Relaxed surfaces of CrSbO4 (Cmmm)

Miller indices refer to the conventional cell with roughly a = 6.4 Å, b = 6.6 Å, c = 3.1 Å. A slab's termination, or an adsorbate's site, needn't be the most stable one. Unless it was free, the lattice is the bulk crystal's, which may come from another functional.

A (010) slab with OH added as an adsorbate (12 Cr, 1 H, 49 O and 12 Sb atoms, net moment 1 μB), relaxed in r2SCAN+U with the first 24 atoms held:
74
Lattice="6.1793 0 0 0 12.7824 0 0 0 23.4037" pbc="T T F"
O 3.086 -0.001 5.876
O 6.175 0 5.876
O 3.087 6.391 5.876
O 6.175 6.391 5.876
O 1.541 1.983 7.105
O 4.63 1.983 7.106
O 1.541 4.402 7.097
O 4.631 4.402 7.097
Sb 1.541 6.388 7.085
Sb 4.632 6.389 7.087
O 1.541 8.374 7.105
O 4.63 8.374 7.106
O 1.54 10.793 7.096
O 4.631 10.793 7.097
Sb 1.541 12.78 7.086
Sb 4.63 12.779 7.086
Cr 3.086 3.193 7.253
Cr 6.175 3.193 7.253
Cr 3.085 9.584 7.252
Cr 6.176 9.585 7.253
O 3.085 6.385 8.446
O 6.175 6.385 8.446
O 3.086 12.775 8.446
O 6.175 12.776 8.446
O 3.085 3.208 9.189
O 6.176 3.209 9.171
O 3.085 9.599 9.18
O 6.175 9.6 9.18
Cr 3.086 0.008 10.445
Cr 6.176 0.006 10.447
O 1.542 1.26 10.438
O 4.63 1.26 10.438
Cr 3.085 6.395 10.436
Cr 6.174 6.397 10.441
O 1.54 7.662 10.437
O 4.63 7.662 10.436
Sb 1.525 3.199 10.47
Sb 4.646 3.198 10.469
O 1.54 5.139 10.466
O 4.63 5.138 10.465
Sb 1.541 9.592 10.455
Sb 4.63 9.592 10.454
O 1.542 11.52 10.469
O 4.63 11.52 10.469
O 3.087 3.179 11.721
O 6.175 3.178 11.743
O 3.086 9.575 11.741
O 6.175 9.578 11.74
O 3.083 6.447 12.447
O 3.088 0.024 12.46
O 6.171 6.466 12.456
O 6.177 12.781 12.458
Cr 3.083 3.207 13.619
O 1.53 4.418 13.652
O 4.632 4.421 13.675
Cr 3.085 9.597 13.666
Cr 6.175 9.602 13.664
Sb 1.541 0.018 13.811
Sb 4.636 0.016 13.808
O 1.531 2.012 13.769
O 4.648 2.018 13.76
Sb 1.539 6.402 13.786
Sb 4.625 6.403 13.789
O 1.546 10.809 13.812
O 4.626 10.808 13.81
Cr 6.173 3.225 13.891
O 1.535 8.384 13.861
O 4.634 8.384 13.863
O 3.091 0.042 15.019
O 6.176 0.021 15.021
O 3.08 6.331 15.007
O 6.173 6.295 15.021
O 0.015 3.407 15.641
H 6.142 4.371 15.817

A (010) slab with OH added as an adsorbate (12 Cr, 1 H, 49 O and 12 Sb atoms, net moment 1 μB), relaxed in r2SCAN+U with the first 24 atoms held:
74
Lattice="6.1793 0 0 0 12.7824 0 0 0 23.4037" pbc="T T F"
O 3.086 -0.001 5.876
O 6.175 0 5.876
O 3.087 6.391 5.876
O 6.175 6.391 5.876
O 1.541 1.983 7.105
O 4.63 1.983 7.106
O 1.541 4.402 7.097
O 4.631 4.402 7.097
Sb 1.541 6.388 7.085
Sb 4.632 6.389 7.087
O 1.541 8.374 7.105
O 4.63 8.374 7.106
O 1.54 10.793 7.096
O 4.631 10.793 7.097
Sb 1.541 12.78 7.086
Sb 4.63 12.779 7.086
Cr 3.086 3.193 7.253
Cr 6.175 3.193 7.253
Cr 3.085 9.584 7.252
Cr 6.176 9.585 7.253
O 3.085 6.385 8.446
O 6.175 6.385 8.446
O 3.086 12.775 8.446
O 6.175 12.776 8.446
O 3.085 3.208 9.189
O 6.177 3.209 9.171
O 3.085 9.599 9.179
O 6.175 9.599 9.18
Cr 3.088 0.009 10.444
Cr 6.178 0.007 10.447
O 1.544 1.262 10.441
O 4.632 1.262 10.439
Cr 3.083 6.396 10.438
Cr 6.172 6.398 10.442
O 1.538 7.664 10.439
O 4.628 7.664 10.437
Sb 1.525 3.2 10.472
Sb 4.647 3.2 10.467
O 1.539 5.14 10.466
O 4.628 5.139 10.466
Sb 1.541 9.593 10.453
Sb 4.63 9.593 10.453
O 1.544 11.521 10.467
O 4.631 11.521 10.467
O 3.089 3.184 11.72
O 6.174 3.185 11.746
O 3.085 9.578 11.738
O 6.175 9.581 11.738
O 3.077 6.439 12.449
O 3.095 0.023 12.459
O 6.161 6.461 12.455
O 0.006 12.78 12.456
Cr 3.079 3.208 13.619
O 1.514 4.412 13.632
O 4.664 2.026 13.738
O 4.619 4.427 13.724
Cr 3.084 9.599 13.663
Cr 6.175 9.603 13.662
Sb 1.55 0.022 13.816
Sb 4.646 0.012 13.801
O 1.545 2.003 13.781
Sb 1.526 6.404 13.786
Sb 4.614 6.405 13.797
O 1.547 10.812 13.814
O 4.628 10.807 13.806
Cr 6.169 3.221 13.888
O 1.534 8.387 13.851
O 4.629 8.386 13.861
O 0 0.024 15.02
O 3.109 0.047 15.018
O 3.061 6.335 15.008
O 6.166 6.312 15.019
O 0.059 3.373 15.641
H 5.994 4.288 15.88

A (010) slab with O added as an adsorbate (12 Cr, 49 O and 12 Sb atoms), relaxed in r2SCAN+U with the first 24 atoms held:
73
Lattice="6.1793 0 0 0 12.7824 0 0 0 23.4037" pbc="T T F"
O 3.086 -0.001 5.876
O 6.175 0 5.876
O 3.087 6.391 5.876
O 6.175 6.391 5.876
O 1.541 1.983 7.105
O 4.63 1.983 7.106
O 1.541 4.402 7.097
O 4.631 4.402 7.097
Sb 1.541 6.388 7.085
Sb 4.632 6.389 7.087
O 1.541 8.374 7.105
O 4.63 8.374 7.106
O 1.54 10.793 7.096
O 4.631 10.793 7.097
Sb 1.541 12.78 7.086
Sb 4.63 12.779 7.086
Cr 3.086 3.193 7.253
Cr 6.175 3.193 7.253
Cr 3.085 9.584 7.252
Cr 6.176 9.585 7.253
O 3.085 6.385 8.446
O 6.175 6.385 8.446
O 3.086 12.775 8.446
O 6.175 12.776 8.446
O 0.002 3.199 9.185
O 3.083 3.201 9.17
O 3.083 9.61 9.176
O 6.175 9.607 9.176
O 4.632 1.255 10.443
Cr 3.086 6.395 10.448
Cr 6.166 6.398 10.447
O 1.539 7.661 10.438
O 4.625 7.665 10.421
Sb 4.629 9.593 10.447
Cr 0.001 0.009 10.451
Cr 3.084 0.008 10.452
O 1.543 1.269 10.45
Sb 1.55 3.21 10.471
Sb 4.627 3.194 10.452
O 1.533 5.139 10.462
O 4.634 5.131 10.456
Sb 1.539 9.588 10.451
O 1.541 11.521 10.479
O 4.632 11.525 10.483
O 3.105 3.187 11.72
O 6.164 3.152 11.742
O 3.086 9.578 11.728
O 6.171 9.575 11.727
O 3.093 6.436 12.447
O 6.136 6.444 12.446
O 0.031 0.045 12.486
O 3.063 0.032 12.483
O 1.49 4.439 13.576
Cr 3.093 9.555 13.648
Cr 6.158 9.55 13.647
Cr 3.045 3.218 13.741
Cr 6.119 3.246 13.676
Sb 4.636 0.008 13.837
O 4.605 4.417 13.816
Sb 1.522 6.384 13.784
Sb 4.613 6.39 13.822
O 1.536 8.361 13.804
O 1.533 10.728 13.789
O 4.633 10.796 13.764
Sb 1.547 12.655 13.846
O 1.496 1.989 13.9
O 4.624 1.979 13.862
O 4.62 8.375 13.852
O 3.053 6.357 15.011
O 6.17 6.371 15.013
O 0.011 12.729 15.047
O 3.082 12.694 15.04
O 1.96 2.503 15.192

A (010) slab with O added as an adsorbate (12 Cr, 49 O and 12 Sb atoms, net moment 2 μB), relaxed in r2SCAN+U with the first 24 atoms held:
73
Lattice="6.1793 0 0 0 12.7824 0 0 0 23.4037" pbc="T T F"
O 3.086 -0.001 5.876
O 6.175 0 5.876
O 3.087 6.391 5.876
O 6.175 6.391 5.876
O 1.541 1.983 7.105
O 4.63 1.983 7.106
O 1.541 4.402 7.097
O 4.631 4.402 7.097
Sb 1.541 6.388 7.085
Sb 4.632 6.389 7.087
O 1.541 8.374 7.105
O 4.63 8.374 7.106
O 1.54 10.793 7.096
O 4.631 10.793 7.097
Sb 1.541 12.78 7.086
Sb 4.63 12.779 7.086
Cr 3.086 3.193 7.253
Cr 6.175 3.193 7.253
Cr 3.085 9.584 7.252
Cr 6.176 9.585 7.253
O 3.085 6.385 8.446
O 6.175 6.385 8.446
O 3.086 12.775 8.446
O 6.175 12.776 8.446
O 3.086 3.198 9.162
O 6.175 3.197 9.194
O 3.085 9.589 9.18
O 6.176 9.589 9.18
Cr 3.086 0.002 10.443
Cr 6.175 0.005 10.439
O 1.538 1.255 10.446
O 4.633 1.254 10.447
Cr 3.085 6.39 10.443
Cr 6.175 6.387 10.439
Sb 1.563 3.196 10.471
Sb 4.608 3.196 10.472
O 1.538 5.137 10.453
O 4.633 5.137 10.453
O 1.54 7.659 10.454
O 4.631 7.659 10.453
Sb 1.541 9.587 10.453
Sb 4.63 9.587 10.453
O 1.54 11.516 10.462
O 4.631 11.516 10.462
O 3.085 3.194 11.733
O 6.175 3.196 11.727
O 3.086 9.587 11.739
O 6.175 9.587 11.738
O 6.175 0.023 12.462
O 3.086 6.43 12.458
O 6.175 6.382 12.462
O 3.086 12.759 12.458
Cr 6.175 3.204 13.618
O 1.582 2.018 13.737
O 4.59 2.018 13.737
O 1.582 4.391 13.741
O 4.59 4.391 13.741
Cr 3.086 9.595 13.661
Cr 6.175 9.595 13.66
Sb 1.547 0.011 13.805
Sb 4.625 0.011 13.805
Sb 1.547 6.398 13.805
Sb 4.625 6.398 13.805
O 1.537 8.383 13.827
O 4.635 8.383 13.827
O 1.537 10.808 13.831
O 4.635 10.808 13.832
Cr 3.086 3.203 14.063
O 3.086 0.037 15.023
O 6.176 0.082 15.013
O 6.176 6.331 15.013
O 3.086 6.376 15.023
O 3.083 3.201 15.609

A (010) slab with O2H added as an adsorbate (12 Cr, 1 H, 50 O and 12 Sb atoms, net moment 1 μB), relaxed in r2SCAN+U with the first 24 atoms held:
75
Lattice="6.1793 0 0 0 12.7824 0 0 0 23.4037" pbc="T T F"
O 3.086 -0.001 5.876
O 6.175 0 5.876
O 3.087 6.391 5.876
O 6.175 6.391 5.876
O 1.541 1.983 7.105
O 4.63 1.983 7.106
O 1.541 4.402 7.097
O 4.631 4.402 7.097
Sb 1.541 6.388 7.085
Sb 4.632 6.389 7.087
O 1.541 8.374 7.105
O 4.63 8.374 7.106
O 1.54 10.793 7.096
O 4.631 10.793 7.097
Sb 1.541 12.78 7.086
Sb 4.63 12.779 7.086
Cr 3.086 3.193 7.253
Cr 6.175 3.193 7.253
Cr 3.085 9.584 7.252
Cr 6.176 9.585 7.253
O 3.085 6.385 8.446
O 6.175 6.385 8.446
O 3.086 12.775 8.446
O 6.175 12.776 8.446
O 3.084 3.2 9.182
O 6.175 3.199 9.176
O 3.085 9.592 9.178
O 6.176 9.591 9.178
Cr 3.086 0.001 10.448
Cr 6.175 0 10.449
O 1.54 1.26 10.449
O 4.631 1.26 10.448
Cr 3.085 6.392 10.447
Cr 6.174 6.393 10.449
O 1.541 7.658 10.444
O 4.63 7.658 10.442
Sb 1.532 3.196 10.464
Sb 4.638 3.196 10.461
O 1.539 5.132 10.462
O 4.631 5.132 10.459
Sb 1.541 9.588 10.453
Sb 4.63 9.587 10.451
O 1.541 11.517 10.458
O 4.63 11.517 10.456
O 3.087 3.189 11.716
O 6.172 3.189 11.744
O 3.086 9.583 11.733
O 6.175 9.583 11.732
O 3.086 6.427 12.456
O 6.173 6.429 12.458
O 3.087 12.77 12.458
O 6.173 12.768 12.46
Cr 3.09 3.201 13.621
O 1.549 4.417 13.721
O 4.622 4.416 13.736
Cr 3.087 9.592 13.659
Cr 6.175 9.591 13.657
Sb 1.541 0.005 13.807
Sb 4.63 0.009 13.814
O 1.552 1.987 13.753
O 4.622 1.988 13.772
Cr 0.009 3.202 13.757
Sb 1.541 6.396 13.805
Sb 4.629 6.392 13.809
O 1.541 8.383 13.835
O 4.631 8.381 13.837
O 1.54 10.8 13.817
O 4.632 10.802 13.822
O 3.082 0.012 15.03
O 6.178 0.026 15.029
O 3.083 6.368 15.027
O 6.178 6.358 15.027
O 6.138 3.251 15.684
O 1.174 3.294 16.256
H 0.964 3.369 17.206

A (010) slab with O2H added as an adsorbate (12 Cr, 1 H, 50 O and 12 Sb atoms, net moment 1 μB), relaxed in r2SCAN+U with the first 24 atoms held:
75
Lattice="6.1793 0 0 0 12.7824 0 0 0 23.4037" pbc="T T F"
O 3.086 -0.001 5.876
O 6.175 0 5.876
O 3.087 6.391 5.876
O 6.175 6.391 5.876
O 1.541 1.983 7.105
O 4.63 1.983 7.106
O 1.541 4.402 7.097
O 4.631 4.402 7.097
Sb 1.541 6.388 7.085
Sb 4.632 6.389 7.087
O 1.541 8.374 7.105
O 4.63 8.374 7.106
O 1.54 10.793 7.096
O 4.631 10.793 7.097
Sb 1.541 12.78 7.086
Sb 4.63 12.779 7.086
Cr 3.086 3.193 7.253
Cr 6.175 3.193 7.253
Cr 3.085 9.584 7.252
Cr 6.176 9.585 7.253
O 3.085 6.385 8.446
O 6.175 6.385 8.446
O 3.086 12.775 8.446
O 6.175 12.776 8.446
O 3.085 3.205 9.187
O 6.175 3.203 9.175
O 3.085 9.588 9.178
O 6.175 9.59 9.177
O 1.542 1.261 10.448
O 4.63 1.261 10.448
Cr 3.085 6.393 10.431
Cr 6.175 6.393 10.441
O 1.539 7.657 10.443
O 4.632 7.657 10.442
Cr 3.086 0.003 10.451
Cr 6.175 0.003 10.453
Sb 1.53 3.196 10.469
Sb 4.641 3.196 10.469
O 1.539 5.137 10.462
O 4.632 5.137 10.461
Sb 1.541 9.589 10.452
Sb 4.63 9.589 10.451
O 1.541 11.516 10.458
O 4.63 11.516 10.458
O 3.086 3.206 11.726
O 6.175 3.199 11.744
O 3.086 9.57 11.735
O 6.175 9.575 11.731
O 3.086 6.431 12.438
O 6.175 6.43 12.476
O 3.086 12.772 12.455
O 6.175 12.772 12.457
Cr 3.086 3.195 13.64
Cr 3.086 9.593 13.661
Cr 6.175 9.601 13.653
Sb 1.543 0.01 13.813
Sb 4.628 0.01 13.813
O 1.56 1.985 13.776
O 4.611 1.985 13.776
Cr 6.175 3.209 13.79
O 1.557 4.436 13.779
O 4.614 4.436 13.779
Sb 1.56 6.399 13.782
Sb 4.612 6.399 13.783
O 1.527 8.373 13.84
O 4.644 8.373 13.84
O 1.544 10.794 13.801
O 4.627 10.794 13.801
O 6.175 -0.001 15.019
O 6.175 6.321 15.046
O 3.085 6.407 15.017
O 3.085 12.765 15.025
O 6.175 3.186 15.762
H 6.175 5.159 15.816
O 6.175 4.29 16.469

A (010) slab (12 Cr, 48 O and 12 Sb atoms), relaxed in r2SCAN+U with the first 24 atoms held:
72
Lattice="6.1793 0 0 0 12.7824 0 0 0 23.4037" pbc="T T F"
O 3.086 -0.001 5.876
O 6.175 0 5.876
O 3.087 6.391 5.876
O 6.175 6.391 5.876
O 1.541 1.983 7.105
O 4.63 1.983 7.106
O 1.541 4.402 7.097
O 4.631 4.402 7.097
Sb 1.541 6.388 7.085
Sb 4.632 6.389 7.087
O 1.541 8.374 7.105
O 4.63 8.374 7.106
O 1.54 10.793 7.096
O 4.631 10.793 7.097
Sb 1.541 12.78 7.086
Sb 4.63 12.779 7.086
Cr 3.086 3.193 7.253
Cr 6.175 3.193 7.253
Cr 3.085 9.584 7.252
Cr 6.176 9.585 7.253
O 3.085 6.385 8.446
O 6.175 6.385 8.446
O 3.086 12.775 8.446
O 6.175 12.776 8.446
O 3.085 3.198 9.178
O 6.175 3.198 9.178
O 3.085 9.59 9.177
O 6.175 9.589 9.177
O 1.541 1.264 10.448
O 4.63 1.264 10.448
O 1.541 7.655 10.448
O 4.63 7.655 10.448
Cr 3.086 0 10.453
Cr 6.175 0 10.453
Sb 1.541 3.196 10.454
Sb 4.63 3.195 10.453
O 1.541 5.127 10.457
O 4.63 5.127 10.456
Cr 3.085 6.391 10.452
Cr 6.175 6.391 10.452
Sb 1.541 9.587 10.453
Sb 4.63 9.587 10.452
O 1.541 11.518 10.458
O 4.63 11.518 10.457
O 3.086 3.194 11.729
O 6.175 3.193 11.729
O 3.086 9.584 11.728
O 6.175 9.584 11.728
O 3.086 0.005 12.46
O 6.175 0.005 12.46
O 3.086 6.396 12.46
O 6.175 6.397 12.46
Cr 3.086 3.198 13.654
Cr 6.175 3.198 13.654
Cr 3.086 9.589 13.653
Cr 6.175 9.589 13.653
Sb 1.541 0.003 13.819
Sb 4.63 0.003 13.819
O 1.541 1.989 13.808
O 4.63 1.989 13.808
O 1.54 4.408 13.803
O 4.631 4.408 13.803
Sb 1.541 6.394 13.819
Sb 4.63 6.394 13.82
O 1.541 8.38 13.808
O 4.631 8.38 13.808
O 1.541 10.799 13.802
O 4.63 10.799 13.802
O 3.086 0.001 15.029
O 6.175 0.001 15.029
O 3.085 6.392 15.029
O 6.175 6.392 15.029
